Relaxed point defects in Ag2Zn2W2O9 (P-3c1)

Each is one defect in a periodic cell, named by the atoms that it adds and removes. Nearby atoms may have rearranged, and its site needn't be the most stable one. Unless it was free, the lattice is the bulk crystal's, which may come from another functional.

O in place of one W atom (Ag16O73W15Zn16, charge -2), loosely relaxed in r2SCAN:
120
Lattice="10.4858 0 0 5.2429 9.081 0 0 0 15.5842" pbc="T T T"
Ag 5.179 2.921 0.169
Ag 10.437 3.098 0.359
Ag 13.353 7.638 0.4
Ag 7.812 7.732 0.64
O 5.726 7.419 1.088
O 6.348 4.588 1.275
O 3.181 3.089 1.356
O 11.164 7.643 1.44
O 9.15 0.376 1.53
O 0.807 1.219 1.533
O 6.246 1.311 1.457
O 8.882 5.785 1.612
O 3.644 0.293 1.718
O 11.481 4.795 1.687
O 3.629 5.832 1.741
O 8.547 2.992 1.779
O 10.449 0.21 1.969
W 5.362 0.02 2.319
W 7.772 4.554 2.334
W 2.645 4.452 2.375
Zn 5.302 6.704 2.851
Zn 2.469 1.273 3.189
Zn 8.132 1.477 3.18
Zn 10.481 5.98 3.171
O 6.791 0.031 3.745
O 7.02 5.812 3.701
O 1.878 3.102 3.766
O 9.83 7.771 3.848
O 4.552 1.235 3.915
O 7.114 3.26 3.895
O 3.991 4.405 3.918
O 9.291 4.528 3.96
O 12.343 5.723 3.966
O 6.819 8.956 4.137
O 14.901 7.689 4.18
O 9.683 1.369 4.28
Zn 5.246 3.001 4.63
Zn 10.522 3.027 4.626
Zn 7.905 7.495 4.685
Zn 13.091 7.475 4.694
W 2.643 4.43 5.422
W 7.831 4.499 5.398
W 10.523 9.078 5.38
W 5.252 9.033 5.473
O 8.446 6.091 6.039
O 11.561 7.718 6.016
O 6.01 1.46 6.135
O 11.428 4.187 6.052
O 6.144 4.385 6.065
O 3.572 3.062 6.156
O 9.033 8.851 6.306
O 11.148 1.389 6.401
O 8.692 3.359 6.43
O 13.67 5.807 6.398
O 6.227 7.758 6.375
O 14.171 8.787 6.4
Ag 10.495 6.025 7.395
Ag 7.921 1.432 7.515
Ag 5.238 6.06 7.511
Ag 2.607 1.433 7.553
Ag 5.277 3.046 7.946
Ag 10.544 3.011 8.03
Ag 7.873 7.555 8.038
Ag 13.097 7.545 8.058
O 4.291 1.334 9.341
O 6.867 0.191 9.446
O 9.507 1.314 9.427
O 7.213 3.056 9.369
O 4.248 4.721 9.395
O 9.499 4.751 9.368
O 6.897 5.861 9.417
O 12.123 5.856 9.403
O 9.848 7.585 9.387
O 1.64 0.209 9.471
O 1.973 3.048 9.494
O 4.618 7.569 9.469
W 5.215 0.024 10.142
W 7.882 4.539 10.131
W 10.49 0.013 10.182
W 2.642 4.573 10.175
Zn 2.6 1.545 10.923
Zn 7.86 1.518 10.861
Zn 5.265 6.089 10.902
Zn 10.483 6.082 10.868
O 3.762 0.03 11.655
O 9.004 0.022 11.703
O 5.976 1.298 11.675
O 11.206 1.309 11.714
O 3.359 3.29 11.728
O 8.599 3.276 11.657
O 6.385 4.567 11.667
O 11.624 4.579 11.723
O 8.605 5.835 11.682
O 13.84 5.846 11.685
O 5.99 7.83 11.731
O 11.216 7.819 11.708
Zn 5.246 3.054 12.434
Zn 10.472 3.057 12.48
Zn 7.866 7.595 12.544
Zn 13.095 7.596 12.493
W 5.248 0.026 13.219
W 10.468 0.029 13.238
W 7.859 4.577 13.202
W 13.078 4.586 13.248
O 4.55 1.537 13.908
O 6.877 3.243 13.906
O 9.837 1.551 13.962
O 12.135 3.279 14.029
O 9.481 4.361 13.96
O 4.248 4.453 13.971
O 7.209 6.057 13.974
O 12.439 6.088 13.994
O 9.478 7.82 13.963
O 14.706 7.8 13.958
O 6.85 8.915 13.975
O 12.084 8.943 14.019
Ag 2.526 1.435 15.345
Ag 7.922 1.605 15.34
Ag 5.178 5.973 15.317
Ag 10.417 6.091 15.343

O in place of one W atom (Ag16O73W15Zn16, charge -4), loosely relaxed in r2SCAN:
120
Lattice="10.4858 0 0 5.2429 9.081 0 0 0 15.5842" pbc="T T T"
Ag 5.246 3.002 0.121
Ag 7.938 7.602 0.326
Ag 13.036 7.74 0.317
Ag 10.19 3.122 0.608
O 6.07 1.109 1.253
O 3.173 3.134 1.25
O 0.72 1.201 1.434
O 13.906 5.933 1.437
O 15.655 9.054 1.38
O 8.994 0.298 1.484
O 10.93 7.515 1.549
O 8.85 5.551 1.558
O 11.435 4.735 1.662
O 6.577 6.464 1.66
O 3.471 0.281 1.771
O 5.966 4.059 1.902
O 8.343 3.033 1.986
W 2.666 4.531 2.235
W 5.188 0.001 2.317
W 7.516 4.712 2.518
Zn 2.079 1.262 2.981
Zn 10.356 5.957 3.039
Zn 5.696 7.432 2.977
Zn 8.244 1.41 3.085
O 6.813 0.046 3.651
O 1.85 3.09 3.685
O 3.95 4.487 3.759
O 4.646 1.23 3.895
O 12.314 5.712 3.883
O 9.833 7.778 3.903
O 9.281 4.577 4.034
O 6.768 8.853 4.039
O 7.128 5.846 4.066
O 7.079 3.38 4.197
O 9.721 1.367 4.333
Zn 5.196 3.061 4.299
O 14.859 7.781 4.277
Zn 13.016 7.472 4.366
Zn 10.49 3.11 4.464
Zn 8.001 7.584 4.903
W 2.652 4.443 5.315
W 5.396 0.049 5.354
W 10.488 0.014 5.561
W 7.876 4.552 5.605
O 3.721 3.1 5.924
O 11.715 7.772 5.938
O 11.497 4.145 6.023
O 6.103 1.453 6.189
O 8.623 6.127 6.23
O 13.693 5.776 6.336
O 6.34 7.791 6.321
O 9.141 8.877 6.304
O 0.86 1.405 6.358
O 8.851 3.347 6.485
O 6.345 4.522 6.54
O 14.342 8.901 6.687
Ag 10.625 6.019 7.341
Ag 2.772 1.506 7.486
Ag 5.161 6.231 7.512
Ag 7.915 1.541 7.591
Ag 5.217 3.044 7.91
Ag 10.614 3.003 7.994
Ag 13.049 7.528 7.985
Ag 7.874 7.601 8.075
O 4.325 1.337 9.325
O 12.129 5.852 9.326
O 1.998 3.037 9.438
O 7.207 3.041 9.404
O 4.25 4.734 9.409
O 9.502 4.741 9.369
O 6.898 5.866 9.42
O 9.861 7.584 9.402
O 1.645 0.22 9.488
O 6.894 0.17 9.461
O 9.519 1.343 9.479
O 4.612 7.59 9.476
W 5.239 0.025 10.14
W 7.882 4.541 10.12
W 13.106 4.573 10.141
W 10.495 0.024 10.205
Zn 10.468 6.071 10.845
Zn 2.583 1.548 10.921
Zn 7.875 1.525 10.906
Zn 5.256 6.079 10.875
O 3.754 0.039 11.644
O 11.619 4.578 11.649
O 8.994 0.004 11.723
O 5.976 1.298 11.667
O 11.204 1.299 11.74
O 3.355 3.282 11.69
O 8.614 3.285 11.66
O 6.375 4.556 11.653
O 8.596 5.843 11.662
O 13.827 5.85 11.656
O 5.977 7.818 11.736
O 11.2 7.812 11.705
Zn 5.23 3.06 12.439
Zn 7.851 7.596 12.515
Zn 13.079 7.589 12.521
Zn 10.48 3.042 12.57
W 5.227 0.036 13.208
W 7.856 4.573 13.179
W 13.081 4.593 13.207
W 15.686 9.077 13.273
O 4.556 1.56 13.894
O 6.874 3.237 13.886
O 12.115 3.27 13.936
O 9.477 4.369 13.938
O 4.225 4.465 13.943
O 7.194 6.062 13.915
O 12.385 6.086 13.929
O 9.793 1.513 13.977
O 9.45 7.837 13.961
O 14.71 7.759 13.995
O 6.839 8.901 13.992
O 12.073 8.938 13.982
Ag 2.462 1.486 15.346
Ag 7.914 1.715 15.45
Ag 10.417 5.994 15.37
Ag 5.275 5.952 15.498

O in place of one W atom (Ag16O73W15Zn16, charge -1, atomic moments summing to 2.8 μB), loosely relaxed in r2SCAN:
120
Lattice="10.4858 0 0 5.2429 9.081 0 0 0 15.5842" pbc="T T T"
Ag 5.202 2.91 0.098
Ag 10.421 3.152 0.329
Ag 7.997 7.682 0.302
Ag 13.218 7.656 0.387
O 6.107 7.18 1.143
O 3.249 3.162 1.33
O 6.323 4.478 1.335
O 6.192 1.268 1.403
O 11.086 7.609 1.498
O 9.096 0.377 1.61
O 8.868 5.765 1.572
O 11.219 1.326 1.671
O 11.539 4.813 1.683
O 3.57 0.268 1.774
O 8.595 2.983 1.843
O 3.676 5.932 1.758
O 10.441 0.211 1.92
W 5.313 0.034 2.328
W 7.779 4.549 2.335
W 2.719 4.51 2.362
Zn 5.397 6.804 2.878
Zn 10.508 5.995 3.109
Zn 2.427 1.254 3.221
Zn 8.17 1.474 3.232
O 6.813 0.032 3.728
O 1.898 3.103 3.735
O 7.064 5.802 3.729
O 4.575 1.224 3.923
O 7.144 3.258 3.933
O 4.009 4.389 3.918
O 9.858 7.762 3.883
O 9.311 4.567 3.975
O 12.367 5.712 3.966
O 4.465 7.671 4.269
O 6.837 8.93 4.255
O 9.727 1.383 4.388
Zn 10.534 3.1 4.483
Zn 5.276 2.999 4.613
Zn 7.998 7.461 4.611
Zn 13.094 7.456 4.619
W 5.332 -0.001 5.387
W 2.644 4.391 5.421
W 7.827 4.521 5.424
W 5.256 9.052 5.527
O 11.433 4.124 6.035
O 11.628 7.729 6.012
O 6.055 1.478 6.119
O 6.137 4.421 6.084
O 8.436 6.119 6.066
O 3.574 3.023 6.153
O 9.095 8.855 6.329
O 8.683 3.376 6.45
O 13.659 5.769 6.402
O 0.763 1.309 6.546
O 14.196 8.834 6.475
O 6.161 7.724 6.552
Ag 10.513 6.009 7.356
Ag 7.914 1.452 7.548
Ag 5.169 6.056 7.524
Ag 2.662 1.411 7.604
Ag 5.286 3.042 7.934
Ag 10.506 2.993 8.001
Ag 7.88 7.621 8.003
Ag 13.097 7.532 8.058
O 4.281 1.333 9.315
O 4.211 4.727 9.321
O 9.479 4.725 9.307
O 6.844 0.163 9.442
O 7.192 3.037 9.352
O 6.889 5.858 9.351
O 12.084 5.85 9.37
O 9.793 7.582 9.368
O 1.618 0.19 9.497
O 9.484 1.307 9.454
O 1.953 3.038 9.484
O 4.6 7.563 9.508
W 5.188 0.012 10.124
W 7.866 4.538 10.078
W 13.107 4.578 10.137
W 10.469 0.015 10.217
Zn 10.467 6.065 10.847
Zn 7.836 1.507 10.894
Zn 5.246 6.093 10.914
Zn 2.56 1.561 10.957
O 3.727 0.037 11.643
O 8.575 3.283 11.629
O 6.362 4.57 11.621
O 8.589 5.829 11.619
O 13.818 5.848 11.639
O 8.977 0.007 11.742
O 5.946 1.293 11.653
O 11.178 1.31 11.736
O 3.348 3.306 11.705
O 11.606 4.57 11.691
O 11.167 7.817 11.695
O 5.964 7.836 11.776
Zn 5.236 3.058 12.406
Zn 10.449 3.062 12.473
Zn 7.854 7.588 12.474
Zn 13.059 7.598 12.481
W 5.221 0.036 13.206
W 7.847 4.575 13.158
W 13.066 4.586 13.215
W 10.447 0.024 13.288
O 4.523 1.552 13.88
O 6.863 3.253 13.877
O 9.469 4.38 13.922
O 4.228 4.489 13.947
O 7.199 6.078 13.888
O 12.423 6.114 13.919
O 9.796 1.556 13.975
O 12.125 3.295 14.022
O 9.442 7.84 13.977
O 6.83 8.976 14.03
O 12.058 8.953 14.001
O 14.72 7.803 14.061
Ag 10.489 6.049 15.321
Ag 2.475 1.495 15.434
Ag 7.928 1.613 15.378
Ag 5.178 5.95 15.356

O in place of one W atom (Ag16O73W15Zn16, charge -3, atomic moments summing to 0.9 μB), loosely relaxed in r2SCAN:
120
Lattice="10.4858 0 0 5.2429 9.081 0 0 0 15.5842" pbc="T T T"
Ag 5.21 2.937 0.11
Ag 7.997 7.589 0.329
Ag 13.029 7.742 0.326
Ag 10.176 3.129 0.55
O 6.091 1.124 1.275
O 3.159 3.121 1.26
O 10.411 0.023 1.382
O 3.421 5.915 1.408
O 9.005 0.331 1.481
O 11.193 1.235 1.457
O 8.821 5.62 1.528
O 6.527 6.543 1.558
O 10.938 7.52 1.556
O 11.417 4.728 1.67
O 3.477 0.268 1.76
O 5.999 4.168 1.777
O 8.354 3.049 1.973
W 2.656 4.524 2.235
W 5.198 0.006 2.324
W 7.553 4.7 2.487
Zn 2.124 1.279 2.993
Zn 5.749 7.444 3.006
Zn 8.248 1.426 3.102
Zn 10.382 5.978 3.053
O 6.824 0.06 3.654
O 1.856 3.1 3.687
O 3.961 4.485 3.74
O 4.641 1.232 3.894
O 12.328 5.724 3.87
O 9.847 7.785 3.904
O 9.281 4.581 3.991
O 7.133 5.867 3.989
O 6.796 8.854 4.024
O 7.067 3.388 4.142
O 9.735 1.381 4.328
O 14.878 7.791 4.262
Zn 5.186 3.06 4.352
Zn 13.034 7.483 4.373
Zn 10.503 3.126 4.489
Zn 8.023 7.604 4.927
W 2.662 4.46 5.31
W 5.409 0.055 5.36
W 10.495 0.025 5.563
W 7.875 4.557 5.571
O 3.725 3.115 5.929
O 11.73 7.781 5.937
O 11.507 4.169 6.023
O 6.113 1.472 6.176
O 8.632 6.12 6.195
O 0.881 1.414 6.343
O 13.714 5.798 6.314
O 6.347 7.792 6.308
O 9.154 8.881 6.31
O 8.839 3.346 6.447
O 6.341 4.537 6.491
O 14.349 8.917 6.68
Ag 10.612 6.023 7.364
Ag 2.774 1.503 7.505
Ag 5.171 6.232 7.527
Ag 7.911 1.547 7.606
Ag 5.224 3.057 7.911
Ag 10.598 3.001 7.991
Ag 13.056 7.535 7.991
Ag 7.866 7.589 8.082
O 4.323 1.329 9.326
O 12.127 5.843 9.313
O 1.99 3.027 9.443
O 7.203 3.038 9.409
O 4.246 4.722 9.408
O 9.496 4.733 9.391
O 6.897 5.86 9.444
O 9.854 7.575 9.407
O 1.64 0.208 9.505
O 6.89 0.161 9.472
O 9.519 1.335 9.488
O 4.612 7.582 9.489
W 5.23 0.018 10.145
W 7.877 4.53 10.143
W 13.1 4.568 10.136
W 10.49 0.016 10.222
Zn 2.574 1.54 10.935
Zn 7.866 1.513 10.911
Zn 5.251 6.067 10.887
Zn 10.461 6.066 10.851
O 11.615 4.572 11.649
O 3.745 0.025 11.65
O 5.966 1.283 11.679
O 3.347 3.276 11.698
O 8.602 3.272 11.681
O 6.372 4.546 11.675
O 8.588 5.83 11.697
O 13.822 5.84 11.653
O 11.188 7.802 11.716
O 14.232 9.076 11.741
O 11.2 1.284 11.76
O 5.968 7.806 11.759
Zn 5.223 3.045 12.424
Zn 10.472 3.034 12.55
Zn 7.839 7.581 12.507
Zn 13.073 7.583 12.502
W 5.209 0.017 13.214
W 7.842 4.563 13.207
W 13.08 4.583 13.203
W 15.685 9.061 13.294
O 4.534 1.541 13.895
O 6.862 3.221 13.901
O 12.102 3.275 13.943
O 12.393 6.085 13.914
O 9.799 1.504 13.992
O 9.462 4.349 13.97
O 4.221 4.463 13.956
O 7.17 6.037 13.97
O 9.427 7.821 13.98
O 14.706 7.751 14.027
O 6.831 8.879 14.029
O 12.049 8.923 14
Ag 2.44 1.49 15.341
Ag 10.489 5.994 15.348
Ag 7.902 1.659 15.405
Ag 5.235 5.885 15.519

Ag in place of one O atom (Ag17O71W16Zn16, charge +1), loosely relaxed in r2SCAN:
120
Lattice="10.4858 0 0 5.2429 9.081 0 0 0 15.5842" pbc="T T T"
Ag 7.738 1.25 0.207
Ag 5.331 3.01 0.201
Ag 7.918 7.519 0.28
Ag 13.091 7.466 0.307
O 6.296 4.616 1.545
O 11.511 4.698 1.493
O 3.276 2.981 1.604
O 8.869 5.796 1.615
O 11.095 7.558 1.595
O 3.555 0.133 1.678
O 0.893 1.261 1.701
O 6.111 1.313 1.721
O 8.608 2.969 1.671
O 3.64 5.782 1.654
O 5.896 7.505 1.678
O 8.808 0.027 1.866
W 7.899 4.463 2.347
W 13.065 4.479 2.327
W 10.428 9.017 2.413
W 5.258 8.981 2.478
Zn 2.595 1.455 3.129
Zn 10.464 6.003 3.117
Zn 5.221 5.982 3.153
Zn 7.879 1.432 3.302
O 1.876 3.214 3.855
O 7.135 3.197 3.896
O 4.082 4.474 3.904
O 9.334 4.498 3.91
O 7.107 5.744 3.863
O 12.339 5.761 3.851
O 9.726 7.747 3.928
O 11.934 9.011 3.931
O 4.467 1.222 3.955
O 9.754 1.226 4.031
O 4.509 7.731 4.027
O 6.71 9.017 3.964
Zn 5.239 2.976 4.632
Zn 10.485 2.995 4.667
Zn 7.839 7.487 4.696
Zn 13.081 7.49 4.67
W 2.622 4.485 5.398
W 7.852 4.496 5.418
W 5.233 9.036 5.535
W 10.463 9.035 5.468
O 6.216 4.3 6.143
O 11.458 4.282 6.105
O 5.873 1.459 6.196
O 3.572 3.189 6.189
O 8.833 3.208 6.198
O 8.476 6.013 6.153
O 13.707 6.002 6.156
O 6.242 7.718 6.241
O 11.468 7.727 6.192
O 8.856 8.833 6.242
O 11.154 1.44 6.283
O 14.128 8.838 6.337
Ag 10.471 6.034 7.438
Ag 2.621 1.5 7.543
Ag 7.837 1.523 7.465
Ag 5.198 6.036 7.467
Ag 5.236 3.057 7.981
Ag 10.522 3.067 8.008
Ag 7.858 7.647 8.056
Ag 13.167 7.565 8.069
O 4.287 1.385 9.341
O 7.226 3.11 9.279
O 4.256 4.8 9.32
O 9.513 4.817 9.317
O 6.912 5.925 9.303
O 12.142 5.922 9.348
O 9.846 7.657 9.342
O 6.89 0.26 9.389
O 9.521 1.383 9.401
O 1.977 3.099 9.402
O 1.639 0.275 9.543
O 4.674 7.642 9.539
W 7.879 4.602 10.038
W 5.24 0.069 10.102
W 13.133 4.616 10.099
W 10.473 0.123 10.238
Zn 7.822 1.599 10.697
Zn 5.246 6.111 10.799
Zn 10.523 6.118 10.778
Zn 2.618 1.628 10.866
O 3.77 0.136 11.627
O 3.399 3.347 11.638
O 8.623 3.337 11.555
O 11.67 4.641 11.63
O 6.412 4.668 11.575
O 8.625 5.893 11.585
O 13.87 5.892 11.625
O 11.173 7.865 11.636
O 5.985 1.35 11.663
O 14.249 9.07 11.718
O 11.202 1.341 11.798
O 6.069 7.891 11.837
Zn 8.002 7.628 12.29
Zn 5.288 3.133 12.409
Zn 10.56 3.164 12.393
Zn 13.03 7.603 12.393
W 7.871 4.72 13.119
W 5.211 0.092 13.187
W 13.148 4.623 13.173
W 5.352 8.973 13.308
Ag 8.599 1.677 13.445
O 6.944 3.298 13.777
O 9.505 4.512 13.831
O 12.138 3.331 13.904
O 4.289 4.419 13.91
O 7.179 6.138 13.944
O 12.511 6.141 13.904
O 9.379 7.89 13.87
O 12.066 8.879 13.926
O 4.647 1.589 13.989
O 14.804 7.826 14.157
O 1.496 0.113 14.36
Ag 10.498 6.007 15.323
Ag 2.674 1.722 15.409
Ag 10.308 2.313 15.449
Ag 5.265 5.993 15.406

Ag in place of one O atom (Ag17O71W16Zn16, charge +3), loosely relaxed in r2SCAN:
120
Lattice="10.4858 0 0 5.2429 9.081 0 0 0 15.5842" pbc="T T T"
Ag 10.415 2.84 0.002
Ag 7.603 1.385 0.184
Ag 5.152 3.121 0.273
Ag 7.844 7.492 0.385
Ag 13.06 7.518 0.375
O 8.454 3.115 1.293
O 11.47 4.631 1.264
O 11.165 1.311 1.459
O 6.2 4.778 1.544
O 3.543 5.768 1.6
O 5.712 7.581 1.612
O 5.918 1.362 1.671
O 3.193 2.964 1.681
O 8.824 5.846 1.675
O 11.005 7.6 1.661
O 3.425 0.133 1.761
O 8.64 0.161 1.898
W 7.811 4.464 2.276
W 12.926 4.511 2.276
W 10.389 0.007 2.398
W 10.332 9.07 2.448
Zn 5.116 6.028 3.118
Zn 2.57 1.51 3.184
Zn 10.311 6.103 3.174
Zn 7.78 1.373 3.418
O 7.099 3.182 3.738
O 12.201 5.755 3.739
O 1.361 0.021 3.819
O 12.261 3.236 3.83
O 9.233 4.504 3.843
O 3.988 4.49 3.885
O 7.018 5.76 3.855
O 11.824 8.994 3.938
O 4.416 1.262 4.021
O 9.683 1.263 4.019
O 9.571 7.8 4.013
O 14.881 7.779 3.984
Zn 5.207 3.025 4.567
Zn 7.686 7.516 4.577
Zn 12.984 7.454 4.602
Zn 10.411 3.03 4.681
W 7.805 4.537 5.363
W 13.061 4.466 5.366
W 10.375 9.045 5.535
W 15.645 9.053 5.481
O 6.138 4.255 6.014
O 11.378 4.326 6.045
O 8.76 3.182 6.086
O 13.631 6.03 6.059
O 6.248 7.722 6.076
O 11.146 1.43 6.226
O 5.856 1.454 6.221
O 8.413 5.963 6.23
O 11.423 7.734 6.189
O 3.474 3.225 6.259
O 14.15 8.849 6.423
O 8.84 8.873 6.43
Ag 5.197 6.045 7.346
Ag 7.822 1.563 7.442
Ag 10.47 6.039 7.439
Ag 2.548 1.495 7.6
Ag 5.251 3.027 7.941
Ag 10.532 3.064 7.92
Ag 13.141 7.518 8.012
Ag 7.787 7.616 8.048
O 7.252 3.176 9.28
O 4.372 4.788 9.284
O 9.607 4.756 9.319
O 6.959 0.224 9.434
O 4.356 1.315 9.381
O 9.541 1.394 9.384
O 2.057 3.1 9.367
O 12.255 5.911 9.367
O 7.043 5.984 9.439
O 9.927 7.582 9.423
O 4.751 7.653 9.528
O 1.659 0.324 9.755
W 2.761 4.587 10.075
W 8 4.603 10.086
W 5.308 0.01 10.155
W 10.424 0.138 10.257
Zn 7.761 1.676 10.6
Zn 5.366 6.028 10.72
Zn 2.795 1.578 10.845
Zn 10.657 6.115 10.777
O 8.696 3.209 11.565
O 3.453 3.3 11.627
O 11.776 4.645 11.618
O 3.53 5.834 11.62
O 3.869 0.049 11.689
O 6.056 1.337 11.703
O 6.53 4.589 11.655
O 8.806 5.741 11.675
O 11.323 7.865 11.722
O 14.402 8.972 11.787
O 11.167 1.289 12.003
O 6.284 7.629 11.952
Zn 10.631 3.23 12.304
Zn 5.31 3.091 12.447
Zn 8.283 7.472 12.4
Zn 13.157 7.516 12.387
W 5.347 0.099 13.247
W 2.736 4.607 13.174
W 7.914 4.553 13.175
W 5.632 8.811 13.195
Ag 8.721 1.543 13.44
O 6.945 3.209 13.883
O 12.205 3.318 13.892
O 9.563 4.165 13.871
O 4.361 4.394 13.919
O 12.623 6.152 13.891
O 9.618 7.816 13.942
O 4.601 1.548 13.961
O 7.397 6.022 14.03
O 12.193 9.064 14.085
O 14.873 8.021 14.193
O 6.944 9.064 14.328
Ag 5.238 6.096 15.346
Ag 10.474 6.129 15.312
Ag 2.69 1.677 15.453

Ag in place of one O atom (Ag17O71W16Zn16, charge -1), loosely relaxed in r2SCAN:
120
Lattice="10.4858 0 0 5.2429 9.081 0 0 0 15.5842" pbc="T T T"
Ag 7.715 1.326 0.226
Ag 5.368 3.035 0.183
Ag 7.916 7.522 0.243
Ag 13.076 7.522 0.251
O 11.481 4.729 1.546
O 3.25 2.994 1.588
O 6.262 4.641 1.612
O 3.618 5.801 1.61
O 8.854 5.81 1.639
O 11.095 7.576 1.605
O 3.551 0.155 1.676
O 0.883 1.273 1.691
O 5.906 7.511 1.658
O 8.809 0.016 1.843
O 6.121 1.334 1.788
O 8.577 2.978 1.767
W 13.07 4.499 2.318
W 7.882 4.497 2.401
W 10.414 9.022 2.431
W 5.253 8.983 2.462
Zn 2.583 1.472 3.122
Zn 5.223 5.99 3.118
Zn 10.467 6.004 3.106
Zn 7.858 1.466 3.287
O 1.862 3.227 3.855
O 4.075 4.494 3.879
O 9.327 4.519 3.947
O 7.097 5.773 3.908
O 12.344 5.782 3.862
O 9.724 7.749 3.931
O 4.45 1.233 3.974
O 9.737 1.236 4.01
O 7.101 3.223 3.957
O 4.511 7.731 4.007
O 6.71 9.033 3.954
O 11.935 9.028 3.956
Zn 5.211 2.988 4.669
Zn 10.473 3.003 4.675
Zn 7.839 7.512 4.738
Zn 13.088 7.512 4.68
W 2.61 4.508 5.391
W 7.836 4.51 5.463
W 10.466 9.047 5.478
W 5.228 9.052 5.512
O 3.586 3.199 6.148
O 11.461 4.294 6.121
O 5.862 1.466 6.227
O 8.829 3.213 6.217
O 6.211 4.326 6.21
O 8.477 6.028 6.187
O 13.714 6.014 6.152
O 6.233 7.737 6.228
O 11.458 7.728 6.203
O 8.845 8.835 6.227
O 11.149 1.461 6.254
O 14.111 8.844 6.295
Ag 2.637 1.519 7.543
Ag 7.843 1.52 7.494
Ag 5.199 6.068 7.505
Ag 10.476 6.052 7.484
Ag 5.216 3.044 8.031
Ag 10.526 3.076 8.025
Ag 7.861 7.626 8.079
Ag 13.147 7.561 8.082
O 7.229 3.091 9.303
O 4.255 4.795 9.337
O 9.506 4.807 9.307
O 6.896 5.923 9.349
O 6.885 0.256 9.369
O 4.273 1.374 9.389
O 9.52 1.387 9.37
O 1.981 3.085 9.388
O 12.142 5.909 9.379
O 9.853 7.65 9.359
O 1.648 0.256 9.463
O 4.669 7.626 9.456
W 5.257 0.057 10.134
W 7.881 4.588 10.068
W 13.133 4.589 10.125
W 10.479 0.102 10.174
Zn 7.848 1.57 10.729
Zn 5.249 6.107 10.799
Zn 10.53 6.106 10.785
Zn 2.631 1.592 10.855
O 3.406 3.313 11.634
O 8.645 3.322 11.57
O 6.389 4.642 11.58
O 11.656 4.612 11.639
O 8.664 5.907 11.574
O 13.881 5.888 11.642
O 11.211 7.839 11.632
O 14.251 9.054 11.638
O 3.754 0.1 11.654
O 6.011 1.349 11.662
O 11.241 1.319 11.724
O 6.061 7.87 11.764
Zn 7.985 7.599 12.314
Zn 5.291 3.118 12.409
Zn 10.566 3.106 12.398
Zn 13.068 7.596 12.403
W 7.888 4.7 13.09
W 5.23 0.062 13.172
W 13.138 4.602 13.163
W 5.359 8.965 13.235
Ag 8.594 1.642 13.458
O 6.945 3.305 13.79
O 9.511 4.479 13.844
O 12.142 3.289 13.896
O 4.283 4.395 13.906
O 12.5 6.101 13.931
O 7.2 6.166 13.875
O 9.422 7.863 13.903
O 12.102 8.861 13.905
O 4.686 1.574 13.983
O 14.792 7.79 14.045
O 1.512 0.12 14.29
Ag 5.278 6.001 15.349
Ag 10.488 5.995 15.309
Ag 2.726 1.702 15.366
Ag 10.316 2.297 15.425

Ag in place of one O atom (Ag17O71W16Zn16, charge +2, atomic moments summing to 0.9 μB), loosely relaxed in r2SCAN:
120
Lattice="10.4858 0 0 5.2429 9.081 0 0 0 15.5842" pbc="T T T"
Ag 7.64 1.348 0.198
Ag 5.175 3.09 0.234
Ag 7.853 7.497 0.34
Ag 13.052 7.502 0.352
O 8.498 3.105 1.345
O 11.464 4.626 1.286
O 6.207 4.73 1.538
O 5.924 1.337 1.635
O 11.211 1.304 1.56
O 3.535 5.773 1.615
O 3.195 2.96 1.669
O 8.808 5.857 1.683
O 5.731 7.554 1.658
O 11.002 7.577 1.66
O 3.427 0.115 1.769
O 8.667 0.148 1.906
W 7.82 4.462 2.285
W 12.93 4.496 2.28
W 10.339 9.06 2.439
W 15.644 9.064 2.44
Zn 5.119 6.015 3.116
Zn 2.558 1.492 3.171
Zn 10.319 6.089 3.175
Zn 7.801 1.375 3.429
O 7.102 3.176 3.756
O 12.27 3.227 3.834
O 12.207 5.745 3.756
O 4 4.483 3.882
O 9.246 4.496 3.851
O 7.016 5.749 3.858
O 11.835 8.995 3.915
O 6.618 9.077 3.873
O 9.688 1.247 4.044
O 4.422 1.252 4.007
O 9.582 7.792 4.017
O 14.884 7.772 4.022
Zn 5.213 3.016 4.591
Zn 12.978 7.447 4.611
Zn 7.696 7.498 4.59
Zn 10.421 3.013 4.707
W 2.582 4.466 5.367
W 7.809 4.529 5.368
W 10.386 9.048 5.519
W 15.655 9.038 5.516
O 6.148 4.269 6.037
O 8.76 3.177 6.096
O 11.394 4.315 6.061
O 13.647 6.02 6.067
O 6.26 7.719 6.119
O 11.141 1.439 6.231
O 5.876 1.47 6.18
O 3.491 3.212 6.239
O 8.437 5.964 6.21
O 11.449 7.738 6.161
O 8.871 8.883 6.442
O 14.16 8.846 6.465
Ag 5.197 6.053 7.395
Ag 10.491 6.057 7.442
Ag 7.822 1.562 7.474
Ag 2.559 1.52 7.596
Ag 5.262 3.024 7.953
Ag 10.521 3.046 7.955
Ag 13.154 7.514 8.052
Ag 7.835 7.587 8.061
O 7.27 3.117 9.297
O 4.341 4.776 9.282
O 9.579 4.772 9.289
O 6.956 0.244 9.435
O 4.353 1.353 9.383
O 9.582 1.374 9.409
O 2.036 3.086 9.386
O 6.99 5.928 9.376
O 12.228 5.903 9.37
O 9.928 7.615 9.409
O 4.727 7.63 9.544
O 1.695 0.268 9.597
W 5.303 0.047 10.147
W 2.74 4.58 10.083
W 7.974 4.586 10.06
W 10.511 0.107 10.243
Zn 7.853 1.604 10.686
Zn 5.345 6.056 10.765
Zn 10.632 6.126 10.787
Zn 2.706 1.575 10.901
O 3.45 3.317 11.626
O 8.705 3.264 11.566
O 6.508 4.61 11.626
O 11.753 4.638 11.623
O 3.494 5.849 11.62
O 8.755 5.808 11.617
O 3.855 0.082 11.675
O 6.055 1.337 11.706
O 11.3 7.869 11.709
O 0.787 1.303 11.849
O 6.208 7.798 11.841
O 14.358 9.049 11.765
Zn 10.643 3.167 12.31
Zn 8.163 7.538 12.337
Zn 5.331 3.103 12.424
Zn 13.152 7.556 12.391
W 7.937 4.623 13.147
W 5.326 0.089 13.238
W 2.722 4.609 13.168
W 5.518 8.87 13.263
Ag 8.768 1.61 13.495
O 7.02 3.227 13.845
O 9.588 4.353 13.848
O 12.193 3.318 13.895
O 4.352 4.38 13.903
O 12.601 6.141 13.893
O 9.544 7.837 13.914
O 4.64 1.56 13.977
O 7.322 6.08 13.966
O 14.861 7.847 14.147
O 12.17 8.996 14.06
O 1.608 0.053 14.373
Ag 10.475 6.131 15.299
Ag 2.676 1.693 15.449
Ag 5.257 6.046 15.369
Ag 10.395 2.772 15.55
